Relaxed structures from a DFT study of interstitial H at the coincidence interface of NiAl(110) with Ta-terminated WC-type TaN(0001)

They can include metastable forms and reference structures, such as a clean host or a free molecule. Learned potentials proposed many of the starting structures, and made any amorphous part.

A slab (Al78HN60Ni78Ta80), relaxed in r2SCAN with the first 66 atoms held:
297
Lattice="-8.5906 8.0993 0 -5.7271 -12.149 0 0 0 34.22" pbc="T T F"
N -5.776 -12.077 13.678
N -7.926 -10.06 13.691
N -5.057 -9.253 13.666
N -7.192 -7.238 13.715
N -4.347 -6.405 13.658
N -9.377 -5.212 13.719
N -6.496 -4.389 13.7
N -3.619 -3.574 13.664
N -11.529 -3.186 13.681
N -8.662 -2.391 13.712
N -5.774 -1.571 13.706
N -2.891 -0.736 13.701
N -10.801 -0.348 13.687
N -7.946 0.446 13.712
N -5.075 1.257 13.721
N -10.095 2.502 13.665
N -7.24 3.281 13.685
N -4.354 4.089 13.689
N -9.35 5.323 13.689
N -6.504 6.116 13.692
Ta -6.258 -10.439 15.127
Ta -10.57 -6.49 15.116
Ta -4.807 -4.744 15.087
Ta -12.706 -4.4 15.136
Ta -1.972 -3.976 15.134
Ta -4.045 -1.955 15.143
Ta -12.017 -1.556 15.139
Ta -1.183 -1.141 15.142
Ta -11.3 1.288 15.13
Ta -8.502 2.066 15.136
Ta -8.389 -8.433 15.154
Ta -5.473 -7.631 15.151
Ta -7.681 -5.612 15.211
Ta -9.924 -3.611 15.167
Ta -6.971 -2.798 15.161
Ta -9.159 -0.771 15.153
Ta -6.274 0.002 15.209
Ta -3.388 0.92 15.209
Ta -5.632 2.887 15.154
Ta -7.689 4.861 15.161
Ni -6.776 -7.657 17.292
Ni -6.16 -3.87 17.343
Ni -3.618 -3.742 17.341
Ni -8.66 -3.427 17.311
Ni -9.226 4.608 17.335
Al -5 -9.488 17.447
Ni -9.249 -7.402 17.401
Al -4.876 -5.99 17.439
Ni -12.14 -3.371 17.392
Ni -11.786 0.283 17.415
Ni -0.622 0.339 17.368
Ni -8.971 0.642 17.386
Ni -6.026 4.74 17.429
Al -7.783 -9.829 17.483
Al -10.506 -5.218 17.467
Al -10.401 -1.681 17.462
Al -2.237 -1.731 17.526
Al -7.613 -1.33 17.498
Al -10.517 2.52 17.458
Al -7.501 2.811 17.491
Al -7.726 6.531 17.461
Al -5.051 -1.598 17.575
Ni -3.52 0.257 17.595
Ni -6.215 0.777 17.558
Al -4.656 2.576 17.6
Al -7.745 -5.571 17.841
H -5.059 1.263 5.436
Ta -6.262 -10.475 6.504
Ta -8.401 -8.442 6.509
Ta -5.544 -7.639 6.501
Ta -10.554 -6.426 6.51
Ta -7.693 -5.615 6.507
Ta -4.829 -4.806 6.502
Ta -12.699 -4.4 6.503
Ta -1.963 -3.996 6.499
Ta -9.838 -3.59 6.506
Ta -6.975 -2.779 6.51
Ta -4.11 -1.981 6.508
Ta -11.984 -1.568 6.499
Ta -1.249 -1.156 6.501
Ta -9.115 -0.757 6.508
Ta -6.278 0.034 6.514
Ta -3.369 0.858 6.512
Ta -11.268 1.267 6.5
Ta -8.411 2.081 6.504
Ta -5.549 2.916 6.512
Ta -7.682 4.913 6.503
N -5.781 -12.094 7.971
N -7.926 -10.069 7.974
N -5.065 -9.258 7.969
N -10.077 -8.041 7.976
N -7.217 -7.235 7.975
N -4.35 -6.424 7.969
N -12.224 -6.02 7.974
N -9.361 -5.209 7.978
N -6.5 -4.401 7.976
N -3.635 -3.587 7.97
N -11.507 -3.185 7.973
N -8.646 -2.377 7.978
N -5.785 -1.569 7.977
N -2.914 -0.756 7.973
N -10.793 -0.351 7.97
N -7.932 0.455 7.975
N -5.066 1.268 7.969
N -10.074 2.484 7.968
N -7.214 3.298 7.972
N -9.36 5.32 7.969
Ta -6.261 -10.47 9.378
Ta -8.41 -8.447 9.385
Ta -5.546 -7.635 9.376
Ta -10.557 -6.423 9.384
Ta -7.695 -5.612 9.387
Ta -4.831 -4.8 9.374
Ta -12.704 -4.397 9.377
Ta -1.965 -3.99 9.373
Ta -9.841 -3.588 9.385
Ta -6.979 -2.778 9.387
Ta -4.114 -1.964 9.382
Ta -11.988 -1.562 9.375
Ta -1.249 -1.156 9.378
Ta -9.125 -0.755 9.385
Ta -6.261 0.056 9.387
Ta -3.399 0.868 9.385
Ta -11.272 1.273 9.373
Ta -8.408 2.08 9.379
Ta -5.546 2.889 9.383
Ta -7.693 4.916 9.379
N -5.781 -12.09 10.821
N -7.933 -10.067 10.829
N -5.067 -9.255 10.82
N -7.217 -7.229 10.833
N -4.351 -6.42 10.815
N -9.36 -5.211 10.836
N -6.505 -4.399 10.831
N -3.635 -3.581 10.818
N -11.51 -3.185 10.826
N -8.648 -2.376 10.835
N -5.784 -1.563 10.835
N -2.918 -0.748 10.83
N -10.793 -0.349 10.823
N -7.929 0.457 10.833
N -5.067 1.267 10.836
N -10.078 2.487 10.817
N -7.216 3.291 10.828
N -4.353 4.099 10.831
N -9.36 5.325 10.821
N -6.5 6.128 10.826
Ta -4.83 -4.795 12.249
Ta -6.259 -10.466 12.26
Ta -8.408 -8.447 12.274
Ta -5.545 -7.629 12.261
Ta -10.557 -6.43 12.268
Ta -7.694 -5.613 12.293
Ta -12.704 -4.4 12.261
Ta -1.963 -3.984 12.253
Ta -9.843 -3.593 12.277
Ta -6.981 -2.778 12.279
Ta -4.11 -1.957 12.27
Ta -11.988 -1.561 12.26
Ta -1.246 -1.15 12.267
Ta -9.127 -0.759 12.274
Ta -6.261 0.051 12.289
Ta -3.397 0.869 12.286
Ta -11.273 1.277 12.255
Ta -8.412 2.075 12.266
Ta -5.548 2.88 12.277
Ta -7.694 4.914 12.267
Ni -3.434 -5.67 19.428
Al -13.468 -3.558 19.447
Ni -11.995 -1.538 19.423
Ni -6.353 -9.675 19.49
Al -4.869 -7.682 19.483
Al -10.543 -7.566 19.539
Ni -11.954 -5.512 19.453
Al -4.856 -3.611 19.5
Al -2.026 -3.605 19.461
Al -10.518 -3.491 19.488
Ni -9.029 -1.5 19.508
Al -2.007 0.427 19.515
Al -10.501 0.481 19.459
Al -7.67 0.563 19.531
Ni -9.089 2.553 19.455
Al -7.677 4.612 19.462
Ni -9.185 6.55 19.459
Al -7.747 -7.632 19.558
Ni -6.205 -5.629 19.613
Al -7.641 -3.533 19.555
Ni -3.508 -1.569 19.588
Ni -6.282 -1.498 19.619
Al -4.859 0.508 19.599
Ni -3.382 2.487 19.603
Ni -6.215 2.58 19.571
Ni -9.198 -5.554 19.652
Al -4.84 -9.63 21.499
Ni -6.259 -7.592 21.541
Ni -12.019 -3.536 21.476
Ni -3.409 -3.528 21.521
Al -10.56 -1.536 21.503
Al -1.971 -1.536 21.54
Ni -11.973 0.472 21.48
Ni -9.135 0.496 21.534
Ni -0.544 0.488 21.518
Al -10.566 2.52 21.491
Al -7.718 2.535 21.541
Ni -9.143 4.548 21.467
Ni -6.28 4.529 21.529
Al -7.709 6.573 21.497
Al -7.689 -9.627 21.577
Ni -9.143 -7.582 21.588
Al -10.613 -5.566 21.582
Al -7.69 -5.579 21.583
Al -4.791 -5.592 21.561
Ni -9.134 -3.571 21.55
Ni -6.246 -3.572 21.577
Al -7.708 -1.532 21.588
Al -4.854 -1.523 21.609
Ni -6.285 0.518 21.601
Ni -3.4 0.488 21.591
Al -4.829 2.526 21.595
Al -4.814 -7.594 23.545
Al -13.423 -3.551 23.539
Al -10.588 -3.561 23.548
Al -1.961 -3.546 23.54
Al -10.574 0.494 23.543
Al -7.724 4.542 23.542
Ni -6.24 -9.614 23.57
Al -7.685 -7.596 23.577
Ni -12.03 -5.591 23.578
Ni -9.146 -5.584 23.598
Ni -6.246 -5.565 23.596
Ni -3.38 -5.563 23.57
Al -7.708 -3.556 23.578
Al -4.816 -3.545 23.58
Ni -11.998 -1.529 23.554
Ni -9.161 -1.541 23.578
Ni -6.277 -1.534 23.611
Ni -3.382 -1.509 23.597
Al -7.725 0.488 23.581
Al -4.838 0.503 23.597
Al -1.953 0.511 23.573
Ni -9.153 2.512 23.566
Ni -6.297 2.51 23.59
Ni -3.397 2.536 23.599
Al -4.86 4.543 23.58
Ni -9.123 6.583 23.567
Ni -6.251 -11.643 25.575
Al -7.684 -9.615 25.599
Al -4.828 -9.62 25.591
Ni -9.135 -7.599 25.573
Ni -6.242 -7.589 25.567
Al -10.585 -5.586 25.598
Al -7.698 -5.575 25.604
Al -4.815 -5.567 25.599
Ni -12.008 -3.554 25.567
Ni -9.156 -3.563 25.567
Ni -6.263 -3.551 25.577
Ni -3.381 -3.537 25.574
Al -10.577 -1.535 25.593
Al -7.718 -1.536 25.605
Al -4.831 -1.521 25.612
Al -1.956 -1.519 25.603
Ni -11.988 0.497 25.569
Ni -9.156 0.491 25.578
Ni -6.286 0.494 25.583
Ni -3.387 0.503 25.58
Al -10.564 2.526 25.597
Al -7.722 2.516 25.601
Al -4.843 2.52 25.605
Ni -9.136 4.547 25.565
Ni -6.296 4.534 25.572
Al -7.708 6.569 25.598
Ni -6.256 -9.62 27.51
Ni -12.008 -5.582 27.516
Ni -9.145 -5.581 27.505
Ni -6.255 -5.57 27.506
Ni -3.395 -5.571 27.518
Ni -11.999 -1.527 27.513
Ni -9.147 -1.532 27.512
Ni -6.277 -1.528 27.513
Ni -3.391 -1.52 27.516
Ni -9.143 2.518 27.52
Ni -6.284 2.518 27.511
Ni -3.398 2.527 27.506
Ni -9.126 6.578 27.521
Al -7.693 -7.596 27.683
Al -4.831 -7.595 27.695
Al -10.573 -3.558 27.694
Al -7.709 -3.555 27.686
Al -13.423 -3.549 27.699
Al -4.83 -3.544 27.689
Al -1.967 -3.547 27.699
Al -10.572 0.495 27.7
Al -7.711 0.492 27.697
Al -4.837 0.5 27.689
Al -1.965 0.507 27.696
Al -7.71 4.543 27.697
Al -4.844 4.542 27.685

A slab (Al78HN60Ni78Ta80), relaxed in r2SCAN with the first 66 atoms held:
297
Lattice="-8.5906 8.0993 0 -5.7271 -12.149 0 0 0 34.22" pbc="T T F"
N -5.776 -12.077 13.678
N -7.926 -10.06 13.691
N -5.057 -9.253 13.666
N -7.192 -7.238 13.715
N -4.347 -6.405 13.658
N -9.377 -5.212 13.719
N -6.496 -4.389 13.7
N -3.619 -3.574 13.664
N -11.529 -3.186 13.681
N -8.662 -2.391 13.712
N -5.774 -1.571 13.706
N -2.891 -0.736 13.701
N -10.801 -0.348 13.687
N -7.946 0.446 13.712
N -5.075 1.257 13.721
N -10.095 2.502 13.665
N -7.24 3.281 13.685
N -4.354 4.089 13.689
N -9.35 5.323 13.689
N -6.504 6.116 13.692
Ta -6.258 -10.439 15.127
Ta -10.57 -6.49 15.116
Ta -4.807 -4.744 15.087
Ta -12.706 -4.4 15.136
Ta -1.972 -3.976 15.134
Ta -4.045 -1.955 15.143
Ta -12.017 -1.556 15.139
Ta -1.183 -1.141 15.142
Ta -11.3 1.288 15.13
Ta -8.502 2.066 15.136
Ta -8.389 -8.433 15.154
Ta -5.473 -7.631 15.151
Ta -7.681 -5.612 15.211
Ta -9.924 -3.611 15.167
Ta -6.971 -2.798 15.161
Ta -9.159 -0.771 15.153
Ta -6.274 0.002 15.209
Ta -3.388 0.92 15.209
Ta -5.632 2.887 15.154
Ta -7.689 4.861 15.161
Ni -6.776 -7.657 17.292
Ni -6.16 -3.87 17.343
Ni -3.618 -3.742 17.341
Ni -8.66 -3.427 17.311
Ni -9.226 4.608 17.335
Al -5 -9.488 17.447
Ni -9.249 -7.402 17.401
Al -4.876 -5.99 17.439
Ni -12.14 -3.371 17.392
Ni -11.786 0.283 17.415
Ni -0.622 0.339 17.368
Ni -8.971 0.642 17.386
Ni -6.026 4.74 17.429
Al -7.783 -9.829 17.483
Al -10.506 -5.218 17.467
Al -10.401 -1.681 17.462
Al -2.237 -1.731 17.526
Al -7.613 -1.33 17.498
Al -10.517 2.52 17.458
Al -7.501 2.811 17.491
Al -7.726 6.531 17.461
Al -5.051 -1.598 17.575
Ni -3.52 0.257 17.595
Ni -6.215 0.777 17.558
Al -4.656 2.576 17.6
Al -7.745 -5.571 17.841
H -3.168 -5.199 5.471
Ta -6.26 -10.477 6.5
Ta -8.409 -8.45 6.509
Ta -5.553 -7.652 6.504
Ta -10.552 -6.426 6.503
Ta -7.683 -5.613 6.511
Ta -4.831 -4.803 6.5
Ta -12.701 -4.402 6.499
Ta -1.96 -3.991 6.5
Ta -9.836 -3.592 6.507
Ta -6.967 -2.782 6.508
Ta -4.114 -1.952 6.509
Ta -11.983 -1.563 6.506
Ta -1.251 -1.165 6.507
Ta -9.125 -0.753 6.507
Ta -6.258 0.055 6.511
Ta -3.394 0.868 6.508
Ta -11.269 1.264 6.5
Ta -8.391 2.075 6.508
Ta -5.54 2.89 6.508
Ta -7.697 4.912 6.507
N -5.781 -12.095 7.97
N -7.931 -10.068 7.976
N -5.066 -9.26 7.971
N -10.078 -8.045 7.977
N -7.216 -7.234 7.977
N -4.35 -6.425 7.965
N -12.224 -6.021 7.971
N -9.36 -5.21 7.976
N -6.504 -4.398 7.972
N -3.634 -3.587 7.966
N -11.507 -3.187 7.971
N -8.645 -2.376 7.976
N -5.783 -1.563 7.98
N -2.918 -0.752 7.977
N -10.79 -0.357 7.968
N -7.928 0.457 7.978
N -5.067 1.27 7.98
N -10.076 2.484 7.966
N -7.212 3.293 7.976
N -9.356 5.323 7.968
Ta -6.261 -10.471 9.376
Ta -8.41 -8.446 9.385
Ta -5.545 -7.635 9.377
Ta -10.557 -6.424 9.382
Ta -7.695 -5.612 9.387
Ta -4.831 -4.8 9.372
Ta -12.703 -4.398 9.376
Ta -1.965 -3.99 9.371
Ta -9.841 -3.589 9.384
Ta -6.979 -2.777 9.385
Ta -4.114 -1.966 9.382
Ta -11.988 -1.564 9.376
Ta -1.249 -1.155 9.378
Ta -9.124 -0.755 9.383
Ta -6.262 0.056 9.39
Ta -3.398 0.869 9.387
Ta -11.272 1.272 9.371
Ta -8.41 2.081 9.38
Ta -5.546 2.89 9.386
Ta -7.692 4.916 9.379
N -5.781 -12.09 10.821
N -7.933 -10.067 10.83
N -5.067 -9.255 10.82
N -7.217 -7.228 10.834
N -4.351 -6.42 10.814
N -9.36 -5.212 10.835
N -6.504 -4.399 10.831
N -3.634 -3.581 10.817
N -11.509 -3.185 10.825
N -8.648 -2.376 10.834
N -5.784 -1.563 10.836
N -2.918 -0.748 10.831
N -10.793 -0.349 10.823
N -7.93 0.456 10.834
N -5.067 1.267 10.84
N -10.079 2.487 10.817
N -7.216 3.291 10.829
N -4.353 4.1 10.832
N -9.361 5.324 10.822
N -6.499 6.127 10.825
Ta -4.83 -4.795 12.249
Ta -6.259 -10.466 12.259
Ta -8.408 -8.447 12.274
Ta -5.544 -7.629 12.261
Ta -10.557 -6.429 12.267
Ta -7.693 -5.613 12.292
Ta -12.704 -4.401 12.261
Ta -1.963 -3.984 12.252
Ta -9.842 -3.594 12.277
Ta -6.981 -2.778 12.279
Ta -4.11 -1.957 12.27
Ta -11.988 -1.561 12.26
Ta -1.246 -1.15 12.267
Ta -9.127 -0.759 12.274
Ta -6.261 0.051 12.29
Ta -3.397 0.869 12.287
Ta -11.273 1.276 12.254
Ta -8.413 2.075 12.267
Ta -5.548 2.88 12.278
Ta -7.694 4.914 12.266
Ni -3.434 -5.669 19.428
Al -13.468 -3.557 19.447
Ni -11.995 -1.537 19.423
Ni -6.353 -9.674 19.491
Al -4.869 -7.681 19.483
Al -10.543 -7.565 19.539
Ni -11.953 -5.511 19.453
Al -4.855 -3.611 19.5
Al -2.026 -3.604 19.461
Al -10.518 -3.49 19.489
Ni -9.029 -1.499 19.509
Al -2.006 0.428 19.516
Al -10.5 0.482 19.459
Al -7.669 0.564 19.531
Ni -9.088 2.554 19.455
Al -7.676 4.612 19.463
Ni -9.185 6.551 19.46
Al -7.746 -7.631 19.558
Ni -6.205 -5.628 19.613
Al -7.641 -3.533 19.556
Ni -3.507 -1.568 19.589
Ni -6.282 -1.498 19.62
Al -4.859 0.508 19.599
Ni -3.382 2.488 19.603
Ni -6.214 2.581 19.571
Ni -9.197 -5.552 19.653
Al -4.839 -9.629 21.499
Ni -6.259 -7.59 21.542
Ni -12.018 -3.534 21.476
Ni -3.408 -3.526 21.522
Al -10.56 -1.535 21.504
Al -1.971 -1.535 21.541
Ni -11.972 0.474 21.48
Ni -9.134 0.497 21.534
Ni -0.543 0.49 21.518
Al -10.565 2.521 21.492
Al -7.718 2.536 21.541
Ni -9.142 4.55 21.468
Ni -6.28 4.531 21.53
Al -7.708 6.574 21.498
Al -7.688 -9.625 21.578
Ni -9.143 -7.58 21.589
Al -10.612 -5.565 21.582
Al -7.69 -5.577 21.584
Al -4.79 -5.59 21.561
Ni -9.134 -3.57 21.551
Ni -6.246 -3.57 21.577
Al -7.708 -1.53 21.588
Al -4.853 -1.522 21.609
Ni -6.284 0.519 21.602
Ni -3.4 0.49 21.592
Al -4.829 2.528 21.596
Al -4.813 -7.593 23.546
Al -10.588 -3.559 23.549
Al -13.423 -3.55 23.539
Al -1.961 -3.545 23.541
Al -10.574 0.495 23.544
Al -7.723 4.544 23.543
Ni -6.24 -9.613 23.571
Al -7.684 -7.595 23.578
Ni -12.029 -5.59 23.579
Ni -9.146 -5.582 23.599
Ni -6.245 -5.563 23.597
Ni -3.379 -5.562 23.571
Al -7.708 -3.555 23.578
Al -4.815 -3.544 23.581
Ni -11.997 -1.527 23.555
Ni -9.16 -1.54 23.579
Ni -6.276 -1.533 23.611
Ni -3.382 -1.507 23.599
Al -7.724 0.489 23.582
Al -4.837 0.504 23.598
Al -1.953 0.512 23.573
Ni -9.152 2.513 23.566
Ni -6.297 2.511 23.591
Ni -3.396 2.538 23.599
Al -4.86 4.544 23.581
Ni -9.122 6.585 23.568
Ni -6.25 -11.641 25.576
Al -7.684 -9.614 25.6
Al -4.827 -9.619 25.592
Ni -9.135 -7.597 25.574
Ni -6.242 -7.588 25.568
Al -10.585 -5.585 25.599
Al -7.698 -5.574 25.605
Al -4.815 -5.566 25.6
Ni -12.008 -3.553 25.567
Ni -9.156 -3.562 25.568
Ni -6.263 -3.549 25.578
Ni -3.381 -3.536 25.575
Al -10.576 -1.534 25.594
Al -7.717 -1.535 25.606
Al -4.831 -1.52 25.614
Al -1.956 -1.517 25.604
Ni -11.987 0.499 25.57
Ni -9.155 0.492 25.579
Ni -6.286 0.495 25.584
Ni -3.387 0.504 25.582
Al -10.563 2.527 25.598
Al -7.721 2.517 25.601
Al -4.843 2.521 25.606
Ni -9.136 4.548 25.566
Ni -6.296 4.535 25.573
Al -7.707 6.57 25.599
Ni -6.255 -9.619 27.511
Ni -12.008 -5.581 27.517
Ni -9.145 -5.58 27.506
Ni -6.256 -5.569 27.507
Ni -3.395 -5.57 27.52
Ni -11.998 -1.526 27.514
Ni -9.147 -1.531 27.513
Ni -6.277 -1.527 27.514
Ni -3.39 -1.519 27.517
Ni -9.142 2.519 27.521
Ni -6.284 2.519 27.512
Ni -3.398 2.527 27.507
Ni -9.125 6.579 27.523
Al -7.693 -7.596 27.684
Al -4.831 -7.594 27.696
Al -10.572 -3.557 27.695
Al -7.709 -3.554 27.687
Al -13.423 -3.548 27.7
Al -4.83 -3.543 27.691
Al -1.966 -3.546 27.7
Al -10.571 0.496 27.701
Al -7.711 0.493 27.699
Al -4.837 0.501 27.691
Al -1.964 0.508 27.697
Al -7.71 4.544 27.698
Al -4.844 4.543 27.686

A slab (Al78HN60Ni78Ta80), relaxed in r2SCAN with the first 66 atoms held:
297
Lattice="-8.5906 8.0993 0 -5.7271 -12.149 0 0 0 34.22" pbc="T T F"
N -5.776 -12.077 13.678
N -7.926 -10.06 13.691
N -5.057 -9.253 13.666
N -7.192 -7.238 13.715
N -4.347 -6.405 13.658
N -9.377 -5.212 13.719
N -6.496 -4.389 13.7
N -3.619 -3.574 13.664
N -11.529 -3.186 13.681
N -8.662 -2.391 13.712
N -5.774 -1.571 13.706
N -2.891 -0.736 13.701
N -10.801 -0.348 13.687
N -7.946 0.446 13.712
N -5.075 1.257 13.721
N -10.095 2.502 13.665
N -7.24 3.281 13.685
N -4.354 4.089 13.689
N -9.35 5.323 13.689
N -6.504 6.116 13.692
Ta -6.258 -10.439 15.127
Ta -10.57 -6.49 15.116
Ta -4.807 -4.744 15.087
Ta -12.706 -4.4 15.136
Ta -1.972 -3.976 15.134
Ta -4.045 -1.955 15.143
Ta -12.017 -1.556 15.139
Ta -1.183 -1.141 15.142
Ta -11.3 1.288 15.13
Ta -8.502 2.066 15.136
Ta -8.389 -8.433 15.154
Ta -5.473 -7.631 15.151
Ta -7.681 -5.612 15.211
Ta -9.924 -3.611 15.167
Ta -6.971 -2.798 15.161
Ta -9.159 -0.771 15.153
Ta -6.274 0.002 15.209
Ta -3.388 0.92 15.209
Ta -5.632 2.887 15.154
Ta -7.689 4.861 15.161
Ni -6.776 -7.657 17.292
Ni -6.16 -3.87 17.343
Ni -3.618 -3.742 17.341
Ni -8.66 -3.427 17.311
Ni -9.226 4.608 17.335
Al -5 -9.488 17.447
Ni -9.249 -7.402 17.401
Al -4.876 -5.99 17.439
Ni -12.14 -3.371 17.392
Ni -11.786 0.283 17.415
Ni -0.622 0.339 17.368
Ni -8.971 0.642 17.386
Ni -6.026 4.74 17.429
Al -7.783 -9.829 17.483
Al -10.506 -5.218 17.467
Al -10.401 -1.681 17.462
Al -2.237 -1.731 17.526
Al -7.613 -1.33 17.498
Al -10.517 2.52 17.458
Al -7.501 2.811 17.491
Al -7.726 6.531 17.461
Al -5.051 -1.598 17.575
Ni -3.52 0.257 17.595
Ni -6.215 0.777 17.558
Al -4.656 2.576 17.6
Al -7.745 -5.571 17.841
Ta -6.258 -10.475 6.503
Ta -8.406 -8.45 6.508
Ta -5.543 -7.64 6.502
Ta -10.552 -6.427 6.507
Ta -7.691 -5.615 6.508
Ta -4.827 -4.804 6.502
Ta -12.7 -4.401 6.503
Ta -1.962 -3.995 6.5
Ta -9.836 -3.592 6.508
Ta -6.974 -2.78 6.509
Ta -4.111 -1.969 6.506
Ta -11.984 -1.566 6.502
Ta -1.247 -1.16 6.503
Ta -9.12 -0.757 6.507
Ta -6.257 0.054 6.511
Ta -3.395 0.865 6.509
Ta -11.268 1.269 6.5
Ta -8.404 2.078 6.505
Ta -5.541 2.887 6.509
Ta -7.688 4.913 6.504
N -5.781 -12.094 7.971
N -7.931 -10.069 7.976
N -5.066 -9.259 7.97
N -7.215 -7.233 7.976
N -4.35 -6.424 7.968
N -12.223 -6.021 7.973
N -9.361 -5.211 7.978
N -6.5 -4.399 7.976
N -3.634 -3.587 7.97
N -11.507 -3.186 7.972
N -8.645 -2.376 7.978
N -5.783 -1.565 7.979
N -2.918 -0.753 7.975
N -10.791 -0.351 7.971
N -7.928 0.458 7.977
N -5.066 1.268 7.98
N -10.076 2.485 7.969
N -7.212 3.293 7.975
N -4.35 4.103 7.978
N -9.36 5.32 7.97
Ta -6.262 -10.47 9.376
Ta -8.41 -8.447 9.384
Ta -5.546 -7.635 9.376
Ta -10.557 -6.424 9.383
Ta -7.695 -5.612 9.387
Ta -4.831 -4.8 9.374
Ta -12.704 -4.398 9.377
Ta -1.966 -3.99 9.372
Ta -9.841 -3.589 9.384
Ta -6.978 -2.777 9.386
Ta -4.114 -1.965 9.381
Ta -11.988 -1.562 9.375
Ta -1.249 -1.155 9.378
Ta -9.125 -0.754 9.383
Ta -6.262 0.056 9.389
Ta -3.398 0.868 9.387
Ta -11.272 1.273 9.372
Ta -8.409 2.08 9.379
Ta -5.546 2.889 9.385
Ta -7.693 4.916 9.378
N -5.781 -12.09 10.821
N -7.933 -10.067 10.83
N -5.067 -9.255 10.82
N -7.217 -7.228 10.833
N -4.351 -6.42 10.815
N -9.36 -5.211 10.836
N -6.505 -4.399 10.831
N -3.634 -3.581 10.818
N -11.509 -3.185 10.825
N -8.648 -2.376 10.834
N -5.784 -1.563 10.836
N -2.918 -0.748 10.831
N -10.793 -0.349 10.822
N -7.93 0.457 10.834
N -5.067 1.267 10.839
N -10.078 2.487 10.818
N -7.216 3.291 10.829
N -4.353 4.099 10.832
N -9.36 5.325 10.822
N -6.499 6.127 10.825
Ta -4.83 -4.795 12.249
Ta -6.259 -10.466 12.259
Ta -8.408 -8.447 12.274
Ta -5.544 -7.629 12.261
Ta -10.557 -6.429 12.267
Ta -7.693 -5.613 12.292
Ta -12.704 -4.401 12.261
Ta -1.963 -3.984 12.253
Ta -9.842 -3.593 12.277
Ta -6.981 -2.778 12.279
Ta -4.11 -1.957 12.27
Ta -11.988 -1.561 12.26
Ta -1.246 -1.15 12.267
Ta -9.127 -0.759 12.274
Ta -6.261 0.051 12.289
Ta -3.397 0.869 12.286
Ta -11.273 1.277 12.254
Ta -8.413 2.075 12.266
Ta -5.548 2.88 12.277
Ta -7.694 4.914 12.266
Ni -3.434 -5.672 19.427
Al -13.468 -3.559 19.446
Ni -11.995 -1.539 19.424
Ni -6.353 -9.677 19.491
Al -4.871 -7.683 19.483
Al -10.544 -7.567 19.539
Ni -11.954 -5.513 19.453
Al -4.857 -3.613 19.5
Al -2.027 -3.606 19.461
Al -10.518 -3.492 19.489
Ni -9.029 -1.501 19.509
Al -2.008 0.426 19.515
Al -10.501 0.48 19.459
Al -7.67 0.561 19.53
Ni -9.089 2.552 19.454
Al -7.677 4.611 19.463
Ni -9.185 6.549 19.461
Al -7.748 -7.635 19.558
Ni -6.207 -5.63 19.614
Al -7.642 -3.535 19.556
Ni -3.509 -1.571 19.588
Ni -6.283 -1.5 19.619
Al -4.86 0.506 19.598
Ni -3.384 2.485 19.604
Ni -6.215 2.579 19.572
Ni -9.197 -5.556 19.653
Al -4.84 -9.634 21.499
Ni -6.261 -7.595 21.542
Ni -12.019 -3.542 21.475
Ni -3.411 -3.53 21.522
Al -10.56 -1.541 21.505
Al -1.973 -1.538 21.54
Ni -11.974 0.468 21.48
Ni -9.133 0.491 21.533
Ni -0.545 0.489 21.515
Al -10.566 2.517 21.489
Al -7.717 2.532 21.538
Ni -9.143 4.546 21.469
Ni -6.281 4.526 21.53
Al -7.71 6.57 21.497
Al -7.691 -9.629 21.577
Ni -9.145 -7.586 21.59
Al -10.613 -5.571 21.583
Al -7.691 -5.583 21.585
Al -4.794 -5.596 21.558
Ni -9.134 -3.577 21.55
Ni -6.248 -3.575 21.578
Al -7.709 -1.536 21.588
Al -4.854 -1.526 21.608
Ni -6.286 0.514 21.602
Ni -3.403 0.488 21.589
Al -4.832 2.523 21.596
Al -4.814 -7.601 23.548
Al -13.425 -3.556 23.539
Al -10.589 -3.567 23.549
Al -1.963 -3.552 23.54
Al -10.575 0.488 23.54
Al -7.727 4.537 23.546
Ni -6.242 -9.621 23.568
Al -7.686 -7.602 23.579
Ni -12.032 -5.596 23.577
Ni -9.146 -5.589 23.601
Ni -6.244 -5.571 23.599
Ni -3.388 -5.57 23.557
Al -7.708 -3.563 23.58
Al -4.815 -3.551 23.583
Ni -11.998 -1.534 23.554
Ni -9.162 -1.547 23.578
Ni -6.276 -1.541 23.607
Ni -3.382 -1.514 23.595
Al -7.727 0.481 23.585
Al -4.839 0.497 23.598
Al -1.956 0.506 23.571
Ni -9.146 2.506 23.553
Ni -6.302 2.504 23.593
Ni -3.401 2.53 23.6
Al -4.863 4.537 23.582
Ni -9.126 6.578 23.565
Al -7.686 -9.622 25.597
Al -4.832 -9.626 25.587
Ni -9.138 -7.606 25.575
Ni -6.244 -7.595 25.568
Al -10.589 -5.594 25.598
Al -7.698 -5.584 25.61
Al -4.81 -5.578 25.613
Ni -12.012 -3.56 25.57
Ni -9.154 -3.571 25.573
Ni -6.26 -3.563 25.578
Ni -3.378 -3.556 25.588
Al -10.577 -1.553 25.588
Al -7.713 -1.544 25.602
Al -4.834 -1.531 25.609
Al -1.96 -1.52 25.599
Ni -11.98 0.493 25.58
Ni -9.164 0.486 25.588
Ni -6.289 0.489 25.583
Ni -3.392 0.496 25.583
Ni -0.526 0.497 25.575
Al -10.565 2.516 25.552
Al -7.73 2.507 25.616
Al -4.848 2.514 25.61
Ni -9.146 4.529 25.581
Ni -6.301 4.523 25.575
Al -7.71 6.557 25.594
Ni -6.258 -9.629 27.509
Ni -12.014 -5.592 27.516
Ni -9.155 -5.593 27.506
Ni -6.256 -5.583 27.513
Ni -3.325 -5.576 27.547
Ni -9.137 -1.555 27.51
Ni -12.009 -1.547 27.509
Ni -6.275 -1.54 27.513
Ni -3.406 -1.512 27.516
Ni -9.216 2.515 27.55
Ni -6.286 2.51 27.518
Ni -3.392 2.521 27.506
Ni -9.118 6.584 27.52
Al -7.694 -7.604 27.685
Al -4.834 -7.606 27.686
Al -13.426 -3.556 27.702
Al -10.575 -3.571 27.695
Al -7.703 -3.572 27.688
Al -4.829 -3.557 27.688
Al -1.97 -3.487 27.674
Al -10.571 0.417 27.675
Al -7.71 0.481 27.689
Al -4.844 0.499 27.692
Al -1.968 0.503 27.696
Al -7.715 4.532 27.695
Al -4.849 4.532 27.686
H -10.569 2.235 28.501
